Relaxed structures from a DFT study of CH2CC adsorbed on Al/Ir-terminated IrAl(110)

They can include metastable forms and reference structures, such as a clean host or a free molecule. Learned potentials proposed many of the starting structures, and made any amorphous part.

A slab (Al32C3H2Ir32), relaxed in rev-vdW-DF2 with the first 32 atoms held:
69
Lattice="10.4141 0 0 -3.4714 9.8185 0 0 0 22.5" pbc="T T F"
Ir 0.868 1.227 6
Al 3.471 1.227 6
Ir 6.075 1.227 6
Al 8.678 1.227 6
Al 0 3.682 6
Ir 2.603 3.682 6
Al 5.207 3.682 6
Ir 7.81 3.682 6
Ir -0.868 6.136 6
Al 1.736 6.136 6
Ir 4.339 6.136 6
Al 6.943 6.136 6
Al -1.736 8.591 6
Ir 0.868 8.591 6
Al 3.471 8.591 6
Ir 6.075 8.591 6
Al 0 0 8.126
Ir 2.603 0 8.126
Al 5.207 0 8.126
Ir 7.81 0 8.126
Ir -0.868 2.455 8.126
Al 1.736 2.455 8.126
Ir 4.339 2.455 8.126
Al 6.943 2.455 8.126
Al -1.736 4.909 8.126
Ir 0.868 4.909 8.126
Al 3.471 4.909 8.126
Ir 6.075 4.909 8.126
Ir -2.603 7.364 8.126
Al 0 7.364 8.126
Ir 2.603 7.364 8.126
Al 5.207 7.364 8.126
Ir 0.867 1.227 10.204
Ir 6.072 1.229 10.198
Ir 2.553 3.718 10.232
Ir 7.802 3.674 10.19
Ir -0.882 6.146 10.248
Ir 4.339 6.137 10.204
Ir 0.873 8.601 10.19
Ir 6.126 8.555 10.233
Al 8.674 1.205 10.255
Al 3.473 1.253 10.255
Al -0.014 3.668 10.277
Al 5.184 3.671 10.255
Al 6.931 6.116 10.292
Al 1.744 6.155 10.277
Al -1.721 8.609 10.292
Al 3.491 8.602 10.255
Ir 2.633 0.063 12.273
Ir 9.514 2.402 12.267
Ir 4.326 2.464 12.277
Ir 6.025 4.86 12.274
Ir 2.643 7.412 12.267
Ir 4.348 9.812 12.272
Al 8.552 4.75 12.422
Ir 0.855 4.919 12.359
Ir 7.782 7.384 12.416
Al 0.108 7.536 12.422
Al -0.001 0.006 12.507
Al 1.729 2.466 12.512
Al 3.459 4.911 12.512
Al 5.201 7.363 12.507
Al 5.239 0.051 12.574
Al 6.906 2.407 12.574
C -0.302 5.737 13.686
C -1.367 6.489 13.935
C -2.4 7.219 14.586
H 7.234 6.641 15.087
H -2.115 8.149 15.086

A slab (Al32C3H2Ir32), relaxed in rev-vdW-DF2 with the first 32 atoms held:
69
Lattice="10.4141 0 0 -3.4714 9.8185 0 0 0 22.5" pbc="T T F"
Ir 0.868 1.227 6
Al 3.471 1.227 6
Ir 6.075 1.227 6
Al 8.678 1.227 6
Al 0 3.682 6
Ir 2.603 3.682 6
Al 5.207 3.682 6
Ir 7.81 3.682 6
Ir -0.868 6.136 6
Al 1.736 6.136 6
Ir 4.339 6.136 6
Al 6.943 6.136 6
Al -1.736 8.591 6
Ir 0.868 8.591 6
Al 3.471 8.591 6
Ir 6.075 8.591 6
Al 0 0 8.126
Ir 2.603 0 8.126
Al 5.207 0 8.126
Ir 7.81 0 8.126
Ir -0.868 2.455 8.126
Al 1.736 2.455 8.126
Ir 4.339 2.455 8.126
Al 6.943 2.455 8.126
Al -1.736 4.909 8.126
Ir 0.868 4.909 8.126
Al 3.471 4.909 8.126
Ir 6.075 4.909 8.126
Ir -2.603 7.364 8.126
Al 0 7.364 8.126
Ir 2.603 7.364 8.126
Al 5.207 7.364 8.126
Ir 0.883 1.23 10.181
Ir 6.117 1.205 10.236
Ir 2.619 3.673 10.198
Ir 7.787 3.68 10.233
Al 1.724 6.125 10.233
Ir 4.35 6.103 10.188
Ir -0.881 6.16 10.227
Ir 0.867 8.598 10.197
Ir 6.077 8.574 10.218
Al 3.495 1.229 10.263
Al 8.686 1.223 10.289
Al 0.004 3.689 10.274
Al 5.22 3.668 10.299
Al 6.958 6.132 10.283
Al -1.722 8.595 10.287
Al 3.454 8.604 10.294
Ir 2.651 0.032 12.284
Ir -0.817 2.443 12.278
Ir 4.361 2.432 12.289
Ir 0.913 4.918 12.277
Ir 2.521 7.29 12.254
Al 4.99 7.365 12.254
Al 0.088 0.028 12.367
Ir 7.868 0.007 12.386
Ir 6.228 4.934 12.405
Ir -2.54 7.321 12.366
Al 1.764 2.479 12.548
Al -1.611 4.857 12.526
Al 3.5 4.863 12.508
Al 1.781 9.786 12.536
Al 6.97 2.435 12.557
Al -0.016 7.374 12.582
C 6.236 6.451 13.705
C 6.249 7.733 13.973
C 5.48 8.951 14.287
H 6.083 9.739 14.761
H 4.614 8.733 14.926

A slab (Al32C3H2Ir32), relaxed in rev-vdW-DF2 with the first 32 atoms held:
69
Lattice="10.4141 0 0 -3.4714 9.8185 0 0 0 22.5" pbc="T T F"
Ir 0.868 1.227 6
Al 3.471 1.227 6
Ir 6.075 1.227 6
Al 8.678 1.227 6
Al 0 3.682 6
Ir 2.603 3.682 6
Al 5.207 3.682 6
Ir 7.81 3.682 6
Ir -0.868 6.136 6
Al 1.736 6.136 6
Ir 4.339 6.136 6
Al 6.943 6.136 6
Al -1.736 8.591 6
Ir 0.868 8.591 6
Al 3.471 8.591 6
Ir 6.075 8.591 6
Al 0 0 8.126
Ir 2.603 0 8.126
Al 5.207 0 8.126
Ir 7.81 0 8.126
Ir -0.868 2.455 8.126
Al 1.736 2.455 8.126
Ir 4.339 2.455 8.126
Al 6.943 2.455 8.126
Al -1.736 4.909 8.126
Ir 0.868 4.909 8.126
Al 3.471 4.909 8.126
Ir 6.075 4.909 8.126
Ir -2.603 7.364 8.126
Al 0 7.364 8.126
Ir 2.603 7.364 8.126
Al 5.207 7.364 8.126
Ir 0.871 1.225 10.198
Ir 6.076 1.227 10.204
Ir 2.599 3.671 10.189
Ir 7.759 3.718 10.233
Ir -0.867 6.135 10.204
Ir 4.354 6.126 10.248
Ir 0.919 8.555 10.232
Ir 6.083 8.599 10.19
Al 3.469 1.202 10.256
Al 8.683 1.249 10.255
Al -0.019 3.67 10.255
Al 5.192 3.664 10.292
Al 1.728 6.118 10.277
Al 6.954 6.156 10.292
Al -1.712 8.601 10.255
Al 3.486 8.605 10.277
Ir 7.844 0.052 12.267
Ir 4.31 2.392 12.274
Ir 9.538 2.46 12.272
Ir 0.829 4.861 12.267
Ir -2.554 7.413 12.274
Ir -0.854 9.809 12.277
Al 3.364 4.737 12.421
Ir 6.105 4.888 12.416
Ir 2.619 7.354 12.36
Al 5.334 7.523 12.422
Al 6.945 2.448 12.507
Al -1.729 4.91 12.507
Al 0.013 7.361 12.513
Al 1.743 9.807 12.513
Al 0.037 0.047 12.575
Al 1.704 2.404 12.574
C 3.777 6.535 13.687
C 4.841 5.782 13.937
C 5.875 5.051 14.585
H 5.589 4.122 15.086
H 6.656 5.629 15.086
